Relaxed surfaces of LiNiPO4 (Pnma)

Miller indices refer to the conventional cell with roughly a = 10.0 Å, b = 5.9 Å, c = 4.7 Å. A slab's termination, or an adsorbate's site, needn't be the most stable one. Unless it was free, the lattice is the bulk crystal's, which may come from another functional.

A (010) slab (8 Li, 8 Ni, 32 O and 8 P atoms), relaxed in r2SCAN+U:
56
Lattice="4.6767 0 0 0 10.0341 0 0 0 25.7643" pbc="T T F"
Li 2.256 4.801 7.096
O 1.049 3.258 7.272
O 1.448 8.102 7.374
O 1.54 0.453 8.348
O 0.83 5.483 8.314
O 3.486 3.942 8.365
P 0.342 4.016 8.403
P 2.029 9.027 8.436
O 3.549 8.971 8.543
Ni 2.305 2.221 8.619
Ni 0.045 7.355 8.646
O 0.979 3.405 9.705
Li 0.016 0.017 9.767
O 1.316 8.47 9.77
Li 2.255 5.01 10.015
O 3.388 1.667 10.206
O 3.607 6.642 10.187
P 2.733 0.93 11.425
O 1.213 1.006 11.401
Ni 0.065 2.759 11.435
O 3.696 4.508 11.424
P 4.268 5.942 11.415
O 1.113 5.996 11.385
Ni 2.259 7.796 11.408
O 3.299 9.539 11.441
O 3.392 1.656 12.643
O 3.624 6.67 12.634
Li 0.023 10.015 12.822
Li 2.361 5.037 12.941
O 1.053 3.361 13.12
O 1.286 8.381 13.129
O 1.357 0.509 14.34
Ni 2.403 2.258 14.328
P 0.394 4.087 14.338
O 0.96 5.512 14.323
P 1.929 9.11 14.348
O 3.551 4.011 14.362
Ni 4.597 7.256 14.355
O 3.451 9.056 14.378
O 1.05 3.351 15.557
O 1.269 8.41 15.576
Li 4.594 0.008 15.748
Li 2.354 5 15.996
O 3.655 6.581 15.993
O 3.318 1.612 16.058
Ni 4.644 2.796 17.144
Ni 2.383 7.696 17.117
O 1.21 6.08 17.22
P 4.367 6.025 17.327
P 2.68 1.001 17.36
O 1.148 1.076 17.397
O 3.878 4.564 17.415
O 3.168 9.568 17.45
O 3.786 6.949 18.389
O 3.387 1.759 18.49
Li 4.594 0.216 18.667

A (010) slab (8 Li, 8 Ni, 32 O and 8 P atoms), relaxed in r2SCAN+U with the first 22 atoms held:
56
Lattice="4.6767 0 0 0 10.0341 0 0 0 25.5204" pbc="T T F"
P 2.727 0.937 11.419
O 1.205 0.987 11.419
Ni 0.082 2.756 11.419
O 3.728 4.519 11.419
O 1.133 6.004 11.419
P 4.288 5.954 11.419
Ni 2.256 7.773 11.419
O 3.287 9.536 11.419
O 3.388 1.655 12.638
O 3.627 6.672 12.638
Li 0 0 12.882
Li 2.338 5.017 12.882
O 1.05 3.362 13.126
O 1.289 8.379 13.126
O 1.389 0.498 14.345
Ni 2.42 2.261 14.345
O 3.544 4.03 14.345
P 0.389 4.08 14.345
O 0.949 5.516 14.345
Ni 4.595 7.278 14.345
O 3.472 9.047 14.345
P 1.95 9.097 14.345
Li 2.292 4.76 7.112
Li 0.047 9.777 7.112
O 1.045 3.24 7.227
O 1.293 8.257 7.227
O 1.482 0.473 8.203
O 0.856 5.49 8.203
O 3.505 3.961 8.317
O 3.51 8.978 8.317
P 0.357 4.027 8.363
P 1.981 9.044 8.363
Ni 2.335 2.246 8.605
Ni 0.003 7.263 8.605
O 0.973 3.462 9.677
O 1.365 8.479 9.677
Li 2.272 4.962 10.108
Li 0.067 9.98 10.108
O 3.381 1.635 10.17
O 3.634 6.652 10.17
O 1.056 3.347 15.539
O 1.282 8.364 15.539
O 3.386 1.601 15.972
O 3.629 6.618 15.972
Li 2.322 4.984 16.064
Li 0.016 10.001 16.064
O 1.155 1.106 17.218
Ni 4.653 2.728 17.156
O 1.183 6.123 17.218
Ni 2.362 7.745 17.156
P 2.674 1.007 17.294
O 3.888 4.557 17.315
P 4.341 6.025 17.294
O 3.127 9.574 17.315
O 3.312 1.888 18.362
O 3.703 6.905 18.362

A (101) slab (12 Li, 12 Ni, 48 O and 12 P atoms), relaxed in r2SCAN+U:
84
Lattice="5.8521 0 0 0 11.0704 0 0 0 26.7768" pbc="T T F"
Li 5.623 1.69 7.294
Li 2.764 7.296 7.441
O 5.702 5.383 7.512
O 3.159 5.452 7.5
O 4.403 0.415 7.668
O 1.412 0.833 8.092
Ni 1.507 4.576 8.257
P 4.461 5.784 8.307
O 4.368 7.327 8.495
O 1.495 8.003 8.631
Ni 1.438 10.009 8.596
O 0.255 2.882 8.784
O 2.676 2.933 8.855
P 1.494 1.977 9.132
P 4.379 11.018 9.081
O 3.177 10.064 9.422
O 5.573 10.054 9.455
O 4.423 5.113 9.712
O 1.486 5.724 9.853
Ni 4.395 3.081 9.978
P 1.472 7.255 9.967
O 4.382 1.022 10.188
Ni 4.393 8.473 10.177
O 1.472 1.413 10.553
O 0.245 7.6 10.852
O 2.69 7.603 10.872
Li 2.984 5.539 11.232
Li 5.836 5.525 11.235
Li 2.957 0.016 11.295
Li 5.821 0.017 11.29
O 3.185 3.494 11.709
O 5.623 3.49 11.707
O 4.389 9.655 11.961
Ni 1.478 2.547 12.338
O 1.466 10.025 12.306
P 4.404 3.858 12.617
Ni 1.47 7.999 12.558
O 4.407 5.396 12.735
O 1.477 5.934 12.809
O 0.25 0.958 13.1
O 2.685 0.956 13.106
P 1.465 0.028 13.413
P 4.392 9.068 13.364
O 3.177 8.137 13.677
O 5.611 8.139 13.671
O 4.403 3.161 13.968
O 1.481 3.699 14.042
Ni 4.396 1.096 14.219
P 1.478 5.237 14.16
Ni 4.404 6.548 14.439
O 4.393 10.14 14.471
O 1.463 10.51 14.816
O 0.259 5.601 15.068
O 2.697 5.606 15.07
Li 0.058 3.556 15.545
Li 2.91 3.57 15.542
Li 0.031 9.08 15.482
Li 2.895 9.078 15.487
O 3.171 1.496 15.926
O 5.616 1.492 15.905
O 4.398 7.682 16.224
Ni 1.467 0.622 16.6
O 1.456 8.073 16.589
P 4.398 1.84 16.81
Ni 1.469 6.014 16.799
O 4.412 3.372 16.925
O 1.498 3.982 17.065
O 2.647 10.112 17.322
O 0.251 10.101 17.355
P 4.42 7.118 17.645
P 1.453 9.148 17.696
O 5.602 6.162 17.922
O 3.181 6.213 17.993
O 4.421 1.092 18.146
Ni 4.364 10.157 18.181
O 1.442 1.768 18.282
P 1.535 3.312 18.47
Ni 4.433 4.519 18.52
O 4.338 8.262 18.685
O 1.476 8.68 19.109
Li 5.69 1.8 19.336
O 0.233 3.644 19.277
O 2.777 3.712 19.265
Li 2.697 7.405 19.483

A (011) slab (12 Li, 12 Ni, 48 O and 12 P atoms), relaxed in r2SCAN+U:
84
Lattice="7.4913 0 0 0 10.0341 0 0 0 25.0203" pbc="T T F"
O 5.473 9.212 7.037
O 1.772 5.78 7.068
Li 7.135 8.52 7.17
O 7.085 6.834 8.019
O 3.219 8.394 8.058
O 6.945 1.822 8.167
Ni 4.987 2.14 8.223
Ni 1.247 3.028 8.235
O 3.206 3.278 8.226
P 0.891 5.982 8.224
P 4.563 9.112 8.211
O 4.138 0.521 8.723
O 0.311 4.6 8.772
Li 5.969 5.432 8.939
O 0.284 9.555 8.905
Li 2.269 9.82 9.006
O 4.061 5.558 9.056
P 7.447 0.949 9.366
P 3.715 4.138 9.437
O 5.19 8.442 9.51
O 1.453 6.65 9.556
O 1.354 1.621 9.65
O 5.103 3.43 9.7
Ni 3.36 7.297 9.793
Ni 7.134 7.813 9.847
O 6.503 1.006 10.558
O 2.74 4.039 10.611
Li 0.769 5.136 10.68
Li 4.577 9.977 10.675
O 6.403 6.097 10.765
O 2.658 9.049 10.761
Ni 2.058 2.282 11.514
Ni 5.808 2.79 11.517
O 4.074 6.703 11.699
O 0.333 8.43 11.689
O 3.994 1.685 11.787
O 0.248 3.391 11.794
P 5.445 6.003 11.941
P 1.708 9.125 11.941
O 1.383 0.542 12.35
O 5.124 4.548 12.337
Li 6.863 0.03 12.545
Li 3.106 5.047 12.475
O 1.095 5.559 12.671
O 4.845 9.565 12.684
P 4.524 0.986 13.08
P 0.77 4.108 13.079
O 5.975 6.703 13.233
O 2.23 8.408 13.227
O 5.895 1.686 13.321
O 2.145 3.413 13.332
Ni 0.42 7.299 13.506
Ni 4.162 7.808 13.503
Li 1.709 0.119 14.34
O 3.566 1.08 14.256
O 7.311 4.031 14.259
Li 5.392 4.96 14.345
O 7.229 9.056 14.409
O 3.466 6.023 14.462
Ni 6.609 2.28 15.227
Ni 2.835 2.796 15.173
O 4.866 8.447 15.32
O 1.124 6.638 15.37
O 1.025 1.633 15.465
O 4.779 3.425 15.51
P 6.255 9.155 15.583
P 2.522 5.966 15.654
O 5.909 0.541 15.965
Li 0.209 4.803 16.014
Li 4 0.415 16.081
O 2.194 4.538 16.115
O 2.167 9.617 16.248
O 5.831 5.538 16.297
P 1.587 0.965 16.796
P 5.407 4.095 16.809
Ni 4.982 7.157 16.797
Ni 1.231 8.045 16.786
O 6.764 8.295 16.795
O 3.024 6.839 16.854
O 2.884 1.817 17.002
O 6.75 3.377 16.963
Li 2.834 3.503 17.85
O 0.706 0.762 17.952
O 4.496 4.195 17.983

A (120) slab (16 Li, 16 Ni, 64 O and 16 P atoms), relaxed in r2SCAN+U:
112
Lattice="4.6767 0 0 0 20.904 0 0 0 27.1591" pbc="T T F"
O 3.322 1.058 7.109
O 1.348 7.854 8.117
Ni 0.036 1.965 8.16
Li 1.837 6.147 8.294
O 1.411 10.424 8.304
O 1.206 0.439 8.424
P 2.725 0.411 8.361
O 3.659 16.949 8.44
Li 2.454 15.432 8.689
O 3.238 19.897 8.657
P 1.906 9.123 8.85
O 3.44 9.051 8.896
Li 4.357 10.764 8.985
O 0.991 3.27 9.21
Ni 2.404 18.313 9.433
O 3.393 1.318 9.505
Ni 4.604 7.639 9.617
O 0.789 5.709 9.733
P 4.366 16.549 9.742
O 1.221 16.605 9.68
O 3.437 12.281 9.913
Li 0.014 20.691 9.951
O 3.871 15.123 10.082
O 3.5 4.215 10.216
P 0.338 4.308 10.181
O 1.293 8.881 10.304
Ni 2.403 2.565 10.765
O 3.737 17.513 10.814
O 1.329 19.325 10.781
Ni 0.064 13.484 10.935
O 3.552 7.29 11.248
P 2.763 11.805 11.219
O 1.248 11.929 11.225
O 1.406 0.853 11.319
O 1.037 3.997 11.548
Li 2.293 5.629 11.49
O 3.25 10.418 11.63
Li 2.469 16.058 11.6
O 3.499 20.305 11.726
P 1.98 20.395 11.729
Ni 2.222 8.743 12.061
O 1.12 14.603 12.226
O 3.426 12.794 12.29
Ni 4.65 18.643 12.281
O 1.09 6.998 12.534
O 3.412 2.475 12.571
P 4.25 6.945 12.608
Li 0.046 11.14 12.744
Li 0.014 0.828 12.767
O 1.016 16.985 12.806
O 3.705 5.547 12.975
O 1.318 20.059 13.103
O 3.599 15.545 13.196
P 0.444 15.608 13.209
Ni 0.114 3.919 13.421
O 3.6 7.963 13.587
O 1.262 9.764 13.571
Ni 2.453 13.809 13.737
P 2.782 2.12 13.948
O 1.261 2.183 13.962
O 3.656 18.572 14.055
O 1.367 12.18 14.183
O 3.354 0.743 14.352
Li 2.384 6.587 14.413
Li 2.353 16.9 14.39
P 1.912 10.782 14.55
O 3.428 10.729 14.624
O 1.074 15.252 14.587
O 3.459 3.124 14.931
O 1.088 4.934 14.868
Ni 2.311 19.988 14.877
Ni 4.561 8.984 15.097
P 4.319 18.236 15.429
O 1.161 18.326 15.432
O 0.912 7.31 15.528
Li 0.13 1.669 15.557
O 3.376 13.731 15.61
Li 4.631 12.099 15.668
O 3.745 16.875 15.839
O 3.586 5.799 15.933
P 0.425 5.922 15.939
O 1.214 10.438 15.91
Ni 2.402 4.243 16.223
O 1.398 0.214 16.344
Ni 0.065 15.162 16.393
O 3.667 19.306 16.377
O 3.632 8.846 16.855
O 1.162 13.512 16.942
P 2.677 13.42 16.977
O 1.532 2.604 17.076
O 1.099 5.447 17.245
Li 2.352 17.94 17.207
P 2.027 1.178 17.416
O 3.128 12.019 17.424
O 3.559 1.123 17.478
Ni 2.266 10.089 17.541
O 1.055 16.409 17.653
Ni 0.066 20.319 17.726
O 3.33 14.457 17.948
Li 2.019 6.964 18.172
P 4.244 8.605 18.308
O 1.102 8.677 18.262
Li 0.116 2.296 18.469
O 0.9 18.734 18.502
O 1.321 0.779 18.718
O 3.544 17.288 18.734
P 0.386 17.317 18.797
O 3.75 7.304 18.854
Li 4.176 11.581 18.863
O 3.687 9.874 19.041
Ni 2.374 15.762 18.998
O 0.984 16.669 20.049
